Relaxed structures from a DFT study of interstitial N in a stack of amorphous Al2O3 between Mo(110) electrodes

They can include metastable forms and reference structures, such as a clean host or a free molecule. Learned potentials proposed many of the starting structures, and made any amorphous part.

A periodic cell (Al66Mo80NO99), relaxed in r2SCAN:
246
Lattice="10.3305 0 0 -0.961 10.8722 0 0.2817 -0.5914 27.2371" pbc="T T T"
Mo 1.263 0.78 0.014
Mo 8.734 4.229 0.015
Mo 0.819 6.192 0.042
Mo 8.551 6.894 0.048
Mo 5.461 10.584 0.035
Mo 8.932 1.461 0.051
Mo 3.645 2.858 0.051
Mo 6.101 4.999 0.08
Mo 2.481 1.865 2.15
Mo 7.029 8.684 2.115
Mo 4.375 9.378 2.136
Mo 1.764 10.014 2.135
Mo 7.773 0.543 2.179
Mo 5.103 1.227 2.16
Mo -0.139 2.556 2.179
Mo 7.523 3.218 2.201
Mo 4.881 3.934 2.156
Mo 2.259 4.574 2.162
Mo -0.353 5.217 2.182
Mo 7.3 5.974 2.198
Mo 4.632 6.64 2.188
Mo 1.998 7.268 2.165
Mo -0.634 7.961 2.184
Mo -0.863 10.692 2.18
Mo 3.917 0.184 4.388
Mo 1.284 0.839 4.393
Mo 8.969 1.523 4.421
Mo 6.314 2.235 4.391
Mo 3.676 2.891 4.407
Mo 1.046 3.546 4.386
Mo 8.733 4.241 4.414
Mo 6.085 4.931 4.414
Mo 3.448 5.593 4.4
Mo 0.811 6.263 4.384
Mo 8.479 6.969 4.366
Mo 5.826 7.66 4.391
Mo 3.2 8.331 4.387
Mo 0.577 8.992 4.387
Mo 8.239 9.688 4.408
Mo 5.6 10.37 4.375
Mo 7.749 0.566 6.615
Mo 5.146 1.18 6.617
Mo -0.146 2.557 6.642
Mo 2.252 4.629 6.638
Mo -0.375 5.263 6.596
Mo 7.274 5.927 6.616
Mo 4.665 6.665 6.61
Mo 2.008 7.31 6.619
Mo -0.603 7.974 6.571
Mo 7.04 8.688 6.618
Mo 4.386 9.358 6.616
Mo 1.763 10.035 6.599
Mo -0.863 10.702 6.617
Mo 2.482 1.887 6.658
Mo 7.556 3.262 6.658
Mo 4.899 3.903 6.688
Mo 3.364 5.541 8.748
Mo 8.556 6.981 8.69
Mo 5.797 7.611 8.72
Mo 3.179 8.28 8.735
Mo 0.497 8.944 8.725
Mo 3.866 0.133 8.771
Mo 9.134 1.525 8.78
Mo 3.721 2.817 8.808
Mo 8.132 9.756 8.772
Mo 1.317 0.778 8.895
Mo 6.25 2.152 8.934
Mo 0.982 3.648 8.853
Mo 8.807 4.326 8.873
Mo 5.997 4.984 8.868
Mo 5.633 10.434 8.912
Mo 0.8 6.313 9.106
O 7.192 3.73 10.008
O 2.703 4.052 10.226
N 9.147 8.576 10.16
O 9.802 3.095 10.277
O 4.287 7.774 10.714
O 1.15 6.71 10.942
O 3.977 -0.235 10.977
Al 7.855 0.46 11.047
O 1.117 0.796 11.02
Al 4.944 1.399 11.141
O 5.435 4.988 11.193
Al 8.407 7.136 11.191
Al 4.415 9.51 11.189
Al 9.52 10.149 11.154
Al 5.231 6.624 11.632
Al 6.835 4.038 11.729
O 3.38 1.922 11.873
O 8.083 2.063 11.939
Al 2.564 3.443 11.878
Al 2.529 0.241 11.968
Al 9.548 3.197 12.149
O 6.879 7.188 12.052
O 0.602 9.495 12.1
O 8.465 4.739 12.16
O 8.111 10.496 12.232
Al 0.732 7.755 12.271
O 0.929 3.595 12.565
O 5.841 1.031 12.74
O 9.417 7.175 12.695
O 3.969 9.424 12.956
O 6.255 3.477 13.339
O 3.23 4.093 13.41
O 4.825 6.899 13.359
Al 7.385 2.05 13.605
Al 8.913 5.683 13.599
O 2.936 0.193 13.742
O 1.814 7.52 13.686
Al 6.553 7.323 13.814
Al 4.754 0.218 13.874
Al 3.553 8.015 13.886
O 8.955 3.003 14.03
Al 7.902 10.242 13.967
Al 1.566 4.215 14.229
Al 4.741 3.66 14.266
O 6.937 8.876 14.319
O 0.101 5.429 14.42
O 7.517 6.051 14.628
O 7.775 0.644 14.665
O 9.457 10.51 14.899
Al 1.873 -0.159 15.103
O 4.562 2.097 15.095
Al 1.149 6.677 15.135
O 0.986 3.013 15.313
O 4.383 10.385 15.348
O 5.136 5.016 15.363
O 2.37 5.458 15.432
O 3.794 7.81 15.623
Al 9.534 3.243 15.741
O 1.685 9.34 15.914
Al 3.894 6.07 16.045
Al 6.936 -0.164 16.104
Al 6.759 5.248 16.215
O 2.069 1.091 16.32
O 7.873 3.79 16.33
Al 9.847 -0.083 16.604
Al 3.743 1.583 16.573
Al 3.512 9.416 16.649
O 0.45 7.049 16.711
O 7.451 9.816 16.71
O 9.719 1.69 16.895
Al 1.379 2.663 17.11
O 6.64 6.753 17.234
O 6.8 1.177 17.279
O 0.209 4.12 17.258
Al 0.855 8.647 17.405
O 4.26 0.248 17.557
O 5.192 9.478 17.557
O -0.297 9.978 17.595
O 3.172 2.888 17.671
Al 6.929 2.887 17.723
O 5.918 4.306 17.709
O 4.001 6.183 17.739
Al 6.698 8.462 17.679
Al 0.411 5.691 17.945
O 2.612 8.644 18.108
Al 5.731 0.274 18.627
Al 9.524 1.902 18.682
Al 5.371 5.61 18.794
O 0.865 2.312 19.046
O 8.271 3.118 18.952
O 1.737 6.167 19.027
Al 3.256 7.169 19.01
O 9.384 0.255 19.209
O 5.603 2.153 19.223
Al 4.032 3 19.23
O 9.529 5.927 19.179
O 0.367 8.42 19.209
O 7.363 8.551 19.331
Al -0.546 9.936 19.453
Al 2.21 9.639 19.647
Al 8.387 4.745 19.694
O 4.958 7.198 19.736
O 4.003 4.644 19.838
O 3.765 10.288 19.945
O 1.897 -0.068 20.031
O 6.939 0.27 20.041
O 6.729 5.295 20.041
Al 0.817 7.029 20.331
Al 7.414 10.129 20.39
Al 1.613 1.619 20.493
O 3.281 2.147 20.644
Al 6.452 7.619 20.643
O 2.367 8.153 20.602
Al 6.538 1.859 20.885
O 9.055 9.825 21.164
O 9.097 4.566 21.353
Al 3.24 5.042 21.399
Al 4.748 10.079 21.394
O 8.132 1.983 21.523
O 6.295 9.177 21.481
O 5.673 3.3 21.599
O -0.349 7.45 21.637
O 1.922 6.134 21.692
O 0.598 2.046 21.944
Al 6.179 4.994 21.9
O 7.285 6.617 21.969
O 5.421 0.861 22.144
Al 9.358 2.968 22.114
O 4.617 5.873 22.134
Al 4.218 2.439 22.225
Al 8.989 6.141 22.157
Al 2.652 7.72 22.371
O 3.909 8.972 22.504
O 2.955 3.743 22.556
Al -0.443 9.066 22.591
O 1.393 -0.275 23.427
O 1.231 8.313 23.488
Al 0.702 1.328 23.647
O 8.407 8.889 23.649
O 9.282 3.503 23.791
O 6.165 4.731 23.752
Al 4.79 5.991 23.948
O 8.928 6.155 23.901
O 4.397 2.188 23.999
O 5.858 7.423 24.019
O 5.766 10.249 23.977
Al 5.506 0.728 24.062
O 9.315 0.963 24.052
O 3.333 7.149 24.076
Al 7.604 7.337 24.147
Al 2.382 3.952 24.248
Al 4.627 8.795 24.194
Al 7.498 10.301 24.235
O 1.174 5.31 24.442
O 6.736 1.978 24.703
O 1.492 2.5 24.701
Al 1.524 9.827 24.706
O 3.325 10.269 24.692
Al 5.484 3.431 24.844
O 3.905 4.673 24.899
Al 9.755 4.885 24.902
Al 1.677 7.033 24.879
Al 8.48 2.372 24.961
O 7.757 7.473 25.944
O 4.948 8.493 26.017
O 7.51 10.195 25.996
Mo 4.15 -0.316 27.07
Mo 6.559 1.747 27.147
Mo 1.279 2.845 27.055
Mo 3.757 5.026 27.105
Mo 0.879 8.427 27.131
Mo 6.097 7.077 27.194
Mo 3.48 7.658 27.233
Mo 8.596 8.989 27.221

A periodic cell (Al66Mo80NO99), relaxed in r2SCAN:
246
Lattice="10.3305 0 0 -0.961 10.8722 0 0.2817 -0.5914 27.2371" pbc="T T T"
Mo 1.249 0.763 0.022
Mo 8.719 4.22 0.024
Mo 0.804 6.179 0.049
Mo 3.181 8.237 0.004
Mo 5.446 10.571 0.04
Mo 8.914 1.447 0.062
Mo 3.628 2.844 0.059
Mo 6.084 4.989 0.088
Mo 8.536 6.881 0.056
Mo 7.009 8.671 2.123
Mo 4.356 9.361 2.146
Mo 1.748 9.998 2.142
Mo 7.756 0.529 2.185
Mo 5.085 1.211 2.169
Mo 2.463 1.846 2.156
Mo -0.153 2.539 2.189
Mo 7.503 3.204 2.205
Mo 4.864 3.919 2.163
Mo 2.244 4.559 2.175
Mo -0.372 5.202 2.19
Mo 7.281 5.965 2.204
Mo 4.614 6.628 2.196
Mo 1.98 7.256 2.173
Mo -0.65 7.951 2.196
Mo -0.879 10.675 2.192
Mo 3.893 0.166 4.395
Mo 1.273 0.817 4.41
Mo 8.949 1.508 4.426
Mo 6.293 2.215 4.394
Mo 3.661 2.87 4.41
Mo 1.028 3.525 4.394
Mo 8.713 4.229 4.419
Mo 6.065 4.918 4.42
Mo 3.426 5.574 4.408
Mo 0.793 6.253 4.395
Mo 8.462 6.958 4.371
Mo 5.806 7.645 4.398
Mo 3.18 8.317 4.404
Mo 0.559 8.97 4.412
Mo 8.218 9.677 4.416
Mo 5.576 10.356 4.386
Mo 7.729 0.558 6.617
Mo 5.125 1.161 6.624
Mo 2.253 4.59 6.623
Mo -0.391 5.24 6.594
Mo 7.254 5.922 6.626
Mo 4.637 6.661 6.617
Mo -0.636 7.976 6.594
Mo 7.017 8.682 6.616
Mo 4.363 9.348 6.62
Mo 1.758 9.992 6.649
Mo -0.878 10.681 6.632
Mo 2.468 1.856 6.674
Mo -0.157 2.543 6.65
Mo 7.542 3.251 6.662
Mo 4.887 3.88 6.684
Mo 1.982 7.289 6.655
Mo 3.369 5.471 8.747
Mo 8.538 6.987 8.679
Mo 5.735 7.601 8.718
Mo 3.852 0.098 8.807
Mo 9.112 1.506 8.789
Mo 3.712 2.787 8.817
Mo 8.107 9.752 8.773
Mo 1.311 0.716 8.912
Mo 6.227 2.132 8.931
Mo 0.961 3.669 8.879
Mo 8.789 4.298 8.863
Mo 5.988 4.972 8.885
Mo 0.77 6.234 8.869
Mo 3.117 8.158 8.878
Mo 0.452 8.944 8.856
Mo 5.593 10.418 8.91
O 7.192 3.708 9.982
O 2.707 4.051 10.244
N 9.073 8.606 10.182
O 9.801 3.08 10.282
O 1.394 7.661 10.422
O 4.413 7.741 10.724
O 1.087 0.88 11.034
O 2.98 10.626 11.027
Al 7.764 0.522 11.06
Al 4.925 1.39 11.139
Al 8.512 7.034 11.148
O 5.508 4.953 11.207
Al 4.412 9.5 11.152
Al 9.453 10.237 11.155
Al 5.383 6.599 11.627
Al 6.897 3.949 11.732
O 3.381 1.941 11.885
O 8.016 2.166 11.93
Al 2.599 3.47 11.899
Al 2.492 0.305 11.991
Al 9.586 3.206 12.146
O 8.51 4.741 12.139
O 7.025 7.154 12.072
Al 0.846 7.932 12.114
O 9.013 -0.256 12.23
O 0.481 9.636 12.223
O 9.669 7.061 12.518
O 0.961 3.658 12.564
O 5.857 1.024 12.72
O 4.03 9.387 12.931
O 4.939 6.893 13.345
O 6.29 3.492 13.376
O 3.275 4.127 13.416
Al 9.017 5.7 13.547
O 1.893 7.511 13.546
Al 7.413 2.09 13.644
O 2.995 0.207 13.747
Al 4.801 0.129 13.812
Al 6.652 7.326 13.818
Al 3.631 7.964 13.841
O 9.022 2.984 14.014
Al 7.919 10.297 13.962
Al 1.619 4.259 14.246
Al 4.784 3.708 14.296
O 7.017 8.891 14.29
O 0.16 5.455 14.438
O 7.64 6.066 14.596
O 7.779 0.676 14.678
O 10.438 -0.317 14.883
Al 1.9 -0.155 15.081
Al 1.209 6.75 15.084
O 4.601 2.202 15.176
O 1.041 3.039 15.312
O 4.404 10.411 15.338
O 5.202 5.083 15.36
O 2.428 5.525 15.409
O 3.82 7.834 15.594
Al 9.585 3.278 15.729
O 1.682 9.311 15.871
Al 6.944 -0.12 16.117
Al 3.952 6.108 16.057
Al 6.828 5.307 16.195
O 2.084 1.085 16.311
O 7.907 3.806 16.292
Al 9.879 -0.056 16.587
Al 3.753 1.603 16.574
Al 3.531 9.431 16.632
O 0.475 7.057 16.677
O 7.467 9.872 16.7
O 9.76 1.714 16.893
Al 1.383 2.655 17.113
O 6.725 6.85 17.098
O 0.224 4.128 17.248
O 6.807 1.214 17.292
Al 0.859 8.647 17.387
O 4.268 0.253 17.545
O 5.209 9.504 17.546
Al 6.731 8.5 17.646
O -0.285 9.984 17.584
O 3.154 2.877 17.701
Al 6.963 2.931 17.678
O 5.991 4.374 17.71
O 4.035 6.197 17.754
Al 0.418 5.706 17.918
O 2.618 8.655 18.089
Al 5.731 0.296 18.63
Al 9.524 1.907 18.682
O 8.279 3.13 18.934
Al 5.321 5.544 18.87
O 1.744 6.175 19.006
Al 3.258 7.186 19.01
O 0.857 2.318 19.069
O 9.383 0.257 19.201
O 5.573 2.155 19.24
O 9.536 5.924 19.167
O 0.362 8.414 19.189
Al 3.987 2.951 19.267
O 7.354 8.561 19.322
Al -0.553 9.927 19.441
Al 2.208 9.644 19.636
Al 8.39 4.745 19.696
O 4.954 7.169 19.764
O 3.979 4.608 19.851
O 3.764 10.29 19.94
O 1.887 -0.077 20.027
O 6.935 0.284 20.045
O 6.72 5.256 20.07
Al 0.806 7.022 20.312
Al 7.407 10.138 20.383
Al 1.583 1.6 20.513
Al 6.45 7.63 20.642
O 2.364 8.153 20.587
O 3.251 2.118 20.682
Al 6.516 1.869 20.891
O 9.047 9.826 21.157
O 9.112 4.576 21.353
Al 3.224 5.03 21.418
Al 4.739 10.082 21.398
O 8.112 2.016 21.516
O 6.288 9.186 21.477
O 5.642 3.295 21.622
O -0.355 7.454 21.625
O 1.912 6.134 21.68
Al 6.172 4.985 21.918
O 0.575 2.037 21.96
O 7.278 6.622 21.965
Al 9.347 2.978 22.121
O 4.604 5.856 22.144
O 5.408 0.856 22.155
Al 8.984 6.149 22.157
Al 4.196 2.428 22.25
Al 2.638 7.719 22.365
O 3.9 8.965 22.5
O 2.932 3.735 22.573
Al -0.455 9.065 22.587
O 1.377 -0.28 23.431
O 1.219 8.309 23.485
O 8.395 8.885 23.648
Al 0.681 1.321 23.66
O 9.264 3.501 23.801
O 6.159 4.728 23.767
O 8.92 6.156 23.901
O 4.379 2.178 24.019
Al 4.777 5.985 23.957
O 5.846 7.417 24.02
O 5.752 10.239 23.983
Al 5.492 0.718 24.074
O 9.295 0.957 24.059
O 3.319 7.144 24.073
Al 7.592 7.332 24.153
Al 4.61 8.786 24.197
Al 7.483 10.291 24.243
Al 2.365 3.945 24.267
O 1.16 5.306 24.444
O 6.721 1.971 24.709
O 1.473 2.492 24.713
Al 1.508 9.819 24.71
O 3.309 10.256 24.692
Al 5.472 3.424 24.856
O 3.894 4.667 24.906
Al 9.74 4.884 24.909
Al 1.665 7.028 24.88
Al 8.463 2.365 24.97
O 7.742 7.459 25.95
O 4.927 8.481 26.021
O 7.496 10.181 26.003
Mo 4.135 -0.33 27.079
Mo 1.259 2.836 27.066
Mo 3.74 5.014 27.115
Mo 0.862 8.412 27.135
Mo 6.543 1.734 27.154
Mo 6.08 7.068 27.201
Mo 8.582 8.976 27.23

A periodic cell (Al66Mo80NO99), relaxed in r2SCAN:
246
Lattice="10.3305 0 0 -0.961 10.8722 0 0.2817 -0.5914 27.2371" pbc="T T T"
Mo 1.267 0.708 0.012
Mo 8.946 1.401 0.046
Mo 8.746 4.17 0.021
Mo 0.833 6.123 0.033
Mo 8.556 6.834 0.044
Mo 5.482 10.545 0.034
Mo 3.65 2.792 0.055
Mo 6.115 4.941 0.083
Mo 2.492 1.795 2.143
Mo 7.035 8.616 2.112
Mo 4.384 9.299 2.135
Mo 1.774 9.94 2.129
Mo 7.784 0.471 2.178
Mo 5.109 1.151 2.17
Mo -0.127 2.476 2.182
Mo 7.53 3.148 2.191
Mo 4.893 3.859 2.158
Mo 2.269 4.507 2.165
Mo -0.341 5.142 2.173
Mo 7.309 5.913 2.193
Mo 4.64 6.567 2.185
Mo 2.007 7.199 2.163
Mo -0.622 7.895 2.183
Mo -0.853 10.62 2.182
Mo 3.932 0.105 4.377
Mo 1.31 0.744 4.407
Mo 8.984 1.452 4.405
Mo 6.338 2.143 4.397
Mo 3.689 2.811 4.405
Mo 1.065 3.459 4.378
Mo 8.744 4.17 4.402
Mo 6.096 4.845 4.413
Mo 3.459 5.509 4.396
Mo 0.822 6.195 4.386
Mo 8.5 6.887 4.355
Mo 5.842 7.58 4.391
Mo 3.206 8.258 4.39
Mo 0.587 8.911 4.399
Mo 8.257 9.608 4.402
Mo 5.618 10.289 4.375
Mo 7.792 0.432 6.631
Mo 5.155 1.086 6.606
Mo -0.116 2.485 6.609
Mo 2.274 4.535 6.625
Mo -0.362 5.151 6.561
Mo 7.284 5.84 6.604
Mo 4.668 6.592 6.599
Mo 2.011 7.208 6.631
Mo -0.603 7.893 6.607
Mo 7.059 8.592 6.58
Mo 4.391 9.262 6.598
Mo 1.774 9.916 6.646
Mo -0.856 10.627 6.611
Mo 2.505 1.803 6.651
Mo 7.568 3.155 6.665
Mo 4.921 3.807 6.685
Mo 8.538 6.821 8.622
Mo 3.401 5.434 8.727
Mo 5.807 7.575 8.707
Mo 5.684 10.287 8.741
Mo 3.874 0.078 8.765
Mo 9.166 1.468 8.771
Mo 3.748 2.74 8.808
Mo 0.524 8.938 8.776
Mo 1.384 0.705 8.878
Mo 6.319 2.07 8.904
Mo 0.985 3.601 8.865
Mo 8.793 4.208 8.867
Mo 6.004 4.899 8.865
Mo 0.71 6.252 8.901
Mo 3.187 8.1 8.86
Mo 8.29 9.6 8.908
O 7.171 3.681 10.02
O 2.707 4.027 10.214
O 9.818 3.04 10.287
O 1.384 7.68 10.404
N 6.417 0.044 10.72
O 4.464 7.933 10.76
O 1.191 0.979 10.98
Al 8.33 7.734 11.01
O 2.925 10.628 10.965
Al 8.091 0.617 11.059
Al -0.798 10.374 11.113
Al 5.017 1.339 11.224
O 5.526 5.064 11.206
Al 4.329 9.604 11.345
Al 5.347 6.703 11.649
Al 6.922 4.082 11.761
O 3.452 1.969 11.863
O 7.99 2.217 11.933
Al 2.602 3.462 11.881
Al 2.524 0.366 11.995
O 8.549 4.76 12.141
O 6.974 7.304 12.069
Al 0.841 8.009 12.085
Al 9.571 3.237 12.195
O 0.527 9.714 12.175
O 9.186 -0.101 12.327
O 9.549 7.323 12.366
O 0.968 3.663 12.548
O 5.761 1.264 12.923
O 3.935 9.577 13.06
O 6.319 3.639 13.409
O 3.264 4.157 13.395
Al 8.977 5.924 13.376
O 4.886 7.03 13.359
O 1.861 7.615 13.542
Al 7.35 2.132 13.633
O 2.898 0.351 13.784
Al 6.61 7.448 13.825
Al 3.582 8.109 13.899
Al 4.692 0.44 14.012
O 9.023 2.939 14.011
Al 7.922 10.41 14.014
Al 1.584 4.328 14.197
Al 4.771 3.747 14.273
O 0.131 5.592 14.269
O 6.987 9.012 14.278
O 7.624 6.172 14.529
O 7.747 0.749 14.721
O 10.414 -0.258 14.952
Al 1.165 6.81 15.046
Al 1.851 -0.066 15.129
O 4.529 2.2 15.159
O 1.014 3.138 15.309
O 5.161 5.119 15.355
O 2.387 5.59 15.368
O 4.356 10.498 15.411
O 3.784 7.896 15.636
Al 9.549 3.297 15.7
O 1.671 9.407 15.896
Al 3.911 6.155 16.047
Al 6.919 -0.06 16.137
Al 6.814 5.377 16.14
O 7.887 3.872 16.256
O 2.046 1.178 16.355
Al 9.841 -0.002 16.646
Al 3.715 1.662 16.632
O 0.453 7.114 16.654
Al 3.503 9.494 16.672
O 7.433 9.922 16.725
O 9.727 1.775 16.91
O 6.695 6.92 17.031
Al 1.355 2.75 17.121
O 6.771 1.279 17.307
O 0.193 4.191 17.253
Al 0.842 8.697 17.388
O 4.22 0.315 17.608
Al 6.978 2.999 17.645
Al 6.695 8.543 17.648
O 5.18 9.56 17.582
O -0.296 10.033 17.601
O 3.141 2.959 17.722
O 5.989 4.425 17.706
O 4.004 6.215 17.75
Al 0.382 5.771 17.91
O 2.597 8.695 18.104
Al 5.71 0.344 18.658
Al 9.505 1.954 18.703
O 8.262 3.184 18.923
Al 5.287 5.563 18.873
O 1.717 6.217 19
Al 3.237 7.216 19.004
O 0.837 2.371 19.088
O 9.366 0.29 19.195
O 9.496 5.981 19.155
O 0.341 8.446 19.188
O 5.548 2.179 19.281
Al 3.972 2.979 19.293
O 7.335 8.574 19.318
Al -0.563 9.963 19.448
Al 2.199 9.685 19.648
Al 8.371 4.791 19.692
O 4.931 7.194 19.757
O 3.966 4.637 19.867
O 1.872 -0.042 20.037
O 3.754 10.318 19.966
O 6.927 0.306 20.061
O 6.702 5.31 20.078
Al 0.801 7.065 20.312
Al 7.391 10.147 20.377
Al 1.569 1.634 20.52
Al 6.439 7.63 20.639
O 2.34 8.19 20.598
O 3.236 2.143 20.701
Al 6.506 1.893 20.902
O 9.031 9.851 21.155
O 9.118 4.603 21.341
Al 3.221 5.052 21.437
Al 4.738 10.098 21.41
O 8.113 2.058 21.492
O 6.281 9.19 21.476
O 5.637 3.319 21.642
O -0.357 7.481 21.625
O 1.91 6.159 21.68
Al 6.171 5.005 21.931
O 0.568 2.055 21.967
O 7.284 6.639 21.986
Al 9.348 3.005 22.114
O 5.407 0.874 22.171
O 4.607 5.876 22.153
Al 8.995 6.167 22.153
Al 4.192 2.444 22.265
Al 2.633 7.74 22.368
O 3.899 8.976 22.507
O 2.933 3.754 22.59
Al -0.465 9.084 22.582
O 1.373 -0.275 23.424
O 1.217 8.316 23.494
O 8.392 8.879 23.639
Al 0.671 1.323 23.658
O 9.264 3.499 23.8
O 6.168 4.747 23.777
O 8.939 6.154 23.894
O 9.285 0.949 24.05
O 4.372 2.188 24.036
Al 4.778 5.997 23.967
O 5.846 7.429 24.025
O 5.748 10.245 23.99
Al 5.487 0.725 24.085
O 3.318 7.151 24.078
Al 7.593 7.319 24.134
Al 4.608 8.791 24.202
Al 7.481 10.28 24.236
Al 2.376 3.938 24.29
O 1.167 5.298 24.451
O 6.72 1.978 24.701
O 1.474 2.483 24.715
Al 1.504 9.821 24.709
O 3.307 10.255 24.696
Al 5.48 3.434 24.86
O 3.905 4.674 24.909
Al 9.744 4.879 24.905
Al 1.663 7.023 24.875
Al 8.462 2.355 24.965
O 7.756 7.415 25.936
O 4.925 8.467 26.026
O 7.524 10.134 25.99
Mo 1.294 2.787 27.04
Mo 4.171 -0.385 27.078
Mo 3.769 4.972 27.112
Mo 0.877 8.368 27.134
Mo 6.576 1.683 27.153
Mo 6.101 7.023 27.188
Mo 3.48 7.584 27.233
Mo 8.607 8.924 27.215
